Relaxed point defects in Zr4N7Li7 (P3m1)

Each is one defect in a periodic cell, named by the atoms that it adds and removes. Nearby atoms may have rearranged, and its site needn't be the most stable one. Unless it was free, the lattice is the bulk crystal's, which may come from another functional.

One N vacancy (Li42N41Zr24), relaxed in r2SCAN:
107
Lattice="0 0 10.7245 9.8676 5.6971 0 -9.8676 5.6971 0" pbc="T T T"
Zr -0.103 3.857 0.131
Zr 6.588 3.807 0.169
Zr 3.286 9.483 0.169
N 4.894 2.843 1.138
N -6.594 5.734 1.138
N -1.67 2.838 1.175
N -0.003 5.725 1.175
N 6.591 5.726 1.163
N -1.611 8.528 1.156
N 1.626 8.52 1.163
N 4.966 8.525 1.156
Li -3.275 1.905 1.998
Li -6.549 7.579 1.991
Li 0.002 7.581 1.998
Li -8.449 4.903 2.132
Li -4.708 4.894 2.149
Li 4.686 4.866 2.132
Li -3.304 7.328 2.149
Li 3.318 7.378 2.139
Li -1.442 10.528 2.139
Li -1.917 4.905 2.166
Li -0.123 1.461 2.251
Li 1.963 5.073 2.251
Li -5.058 2.938 3.204
Li 5.068 2.942 3.195
Li -1.483 2.961 3.203
Li 1.464 2.953 3.217
Li -6.592 5.534 3.195
Li -0.016 5.501 3.203
Li 6.573 5.542 3.196
Li -1.784 8.608 3.204
Li 1.776 8.628 3.196
N -3.294 1.903 4.073
N 3.278 1.906 4.059
N -0.006 7.598 4.073
N -0.011 1.938 4.178
N -8.207 4.738 4.158
N -4.964 4.735 4.157
N -1.626 4.737 4.171
N 1.605 4.737 4.178
N 4.95 4.739 4.158
N 8.194 4.737 4.158
N -3.294 7.629 4.157
N 3.284 7.626 4.158
Zr 1.666 0.969 5.15
Zr 3.283 3.77 5.15
Zr -4.968 6.667 5.139
Zr 4.952 6.664 5.137
Zr -0.006 9.471 5.137
Zr -1.684 0.972 5.167
Zr -3.291 3.772 5.155
Zr -1.623 6.661 5.155
Zr 1.606 6.669 5.167
Zr -6.579 3.799 5.534
Zr 6.577 3.798 5.534
Zr 0 3.798 5.556
N -4.912 2.838 6.521
N -1.679 2.837 6.538
N 1.665 2.837 6.539
N 4.902 2.835 6.511
N -6.582 5.731 6.511
N -0.007 5.732 6.538
N 6.576 5.731 6.521
N -1.625 8.532 6.521
N 1.614 8.531 6.521
Li 3.283 1.903 7.338
Li -0.011 7.608 7.335
Li 6.562 7.599 7.335
Li 0.022 1.643 7.509
Li -4.673 4.876 7.493
Li -1.85 4.866 7.502
Li 1.877 4.856 7.509
Li 4.725 4.888 7.476
Li -3.27 7.306 7.493
Li 3.298 7.319 7.503
Li -1.4 10.576 7.503
Li 1.419 10.556 7.476
Li -6.544 5.51 8.516
Li -4.755 8.609 8.516
Li -1.787 8.631 8.546
Li 4.789 8.627 8.546
Li -1.527 2.901 8.556
Li 1.514 2.924 8.595
Li 0.013 5.568 8.556
Li 6.594 5.556 8.551
Li 1.775 8.602 8.551
N -3.282 1.902 9.44
N 3.278 1.906 9.438
N 0.001 7.588 9.44
N -4.953 4.728 9.516
N 4.986 4.73 9.493
N -3.282 7.623 9.516
N 3.291 7.62 9.531
N -1.664 10.431 9.531
N 1.686 10.408 9.493
N 0.023 1.941 9.57
N -1.584 4.713 9.552
N 1.62 4.707 9.57
Zr 3.377 3.829 10.419
Zr -8.206 6.555 10.419
Zr -1.67 0.967 10.533
Zr -3.321 3.774 10.516
Zr -4.985 6.676 10.525
Zr -1.64 6.687 10.516
Zr 1.617 6.659 10.533
Zr 4.973 6.694 10.529
Zr -0.021 9.437 10.529
